Relaxed surfaces of Na3CuSe2 (R-3c)

Miller indices refer to the conventional cell with roughly a = 7.8 Å, c = 16.9 Å. A slab's termination, or an adsorbate's site, needn't be the most stable one. Unless it was free, the lattice is the bulk crystal's, which may come from another functional.

A (11-20) slab with CO added as an adsorbate (1 C, 4 Cu, 12 Na, 1 O and 8 Se atoms), relaxed in r2SCAN with the first 12 atoms held:
26
Lattice="7.2105 0 0 -1.3092 10.5692 0 0 0 22.1345" pbc="T T F"
Na 2.623 7.927 6.5
Na 0.898 1.189 7.016
Na 5.658 4.096 7.016
Se 4.683 6.648 7.845
Se 0.564 9.206 7.845
Cu 3.627 0.022 7.862
Se 5.383 1.39 7.865
Se 1.173 3.894 7.865
Cu 2.929 5.262 7.862
Na 0.199 6.444 8.967
Na 5.048 9.41 8.967
Na 3.278 2.642 9.529
Na -0.268 2.701 10.093
Na 3.815 6.468 10.678
Na 1.448 9.383 10.688
Se 4.863 3.962 11.663
Se 1.012 6.505 11.747
Cu 0.041 0.044 11.762
Se 1.785 1.428 11.8
Se 4.192 9.218 11.788
Na 4.54 1.234 12.571
Cu -0.415 4.846 12.621
Na 2.316 4.117 12.756
Na -0.917 7.954 13.089
C -0.289 3.952 14.201
O 6.608 3.396 15.154

A (11-20) slab with CO added as an adsorbate (1 C, 4 Cu, 12 Na, 1 O and 8 Se atoms), relaxed in r2SCAN with the first 12 atoms held:
26
Lattice="7.2105 0 0 -1.3092 10.5692 0 0 0 22.1345" pbc="T T F"
Na 2.623 7.927 6.5
Na 0.898 1.189 7.016
Na 5.658 4.096 7.016
Se 4.683 6.648 7.845
Se 0.564 9.206 7.845
Cu 3.627 0.022 7.862
Se 5.383 1.39 7.865
Se 1.173 3.894 7.865
Cu 2.929 5.262 7.862
Na 0.199 6.444 8.967
Na 5.048 9.41 8.967
Na 3.278 2.642 9.529
Na -0.328 2.651 10.11
Na 3.806 6.445 10.674
Na 1.449 9.403 10.666
Cu 0.025 0.018 11.785
Se 1.778 1.391 11.779
Se 4.777 3.892 11.775
Cu 6.527 5.27 11.772
Se 1.073 6.652 11.782
Se 4.171 9.199 11.796
Na 4.502 1.188 12.619
Na 2.051 4.11 12.629
Na -0.943 7.949 13.201
C -1.029 10.097 14.725
O -0.034 0.459 15.282

A (11-20) slab (4 Cu, 12 Na and 8 Se atoms), relaxed in r2SCAN with the first 12 atoms held:
24
Lattice="7.2105 0 0 -1.3092 10.5692 0 0 0 22.1345" pbc="T T F"
Na 2.623 7.927 6.5
Na 0.898 1.189 7.016
Na 5.658 4.096 7.016
Se 4.683 6.648 7.845
Se 0.564 9.206 7.845
Cu 3.627 0.022 7.862
Se 5.383 1.39 7.865
Se 1.173 3.894 7.865
Cu 2.929 5.262 7.862
Na 0.199 6.444 8.967
Na 5.048 9.41 8.967
Na 3.278 2.642 9.529
Na -0.324 2.647 10.108
Na 3.8 6.446 10.668
Na 1.446 9.412 10.671
Cu 0.025 0.023 11.773
Se 1.781 1.391 11.777
Se 4.781 3.898 11.766
Cu 6.532 5.272 11.764
Se 1.08 6.653 11.802
Se 4.171 9.206 11.794
Na 4.511 1.189 12.621
Na 2.056 4.098 12.625
Na -0.974 7.938 13.145
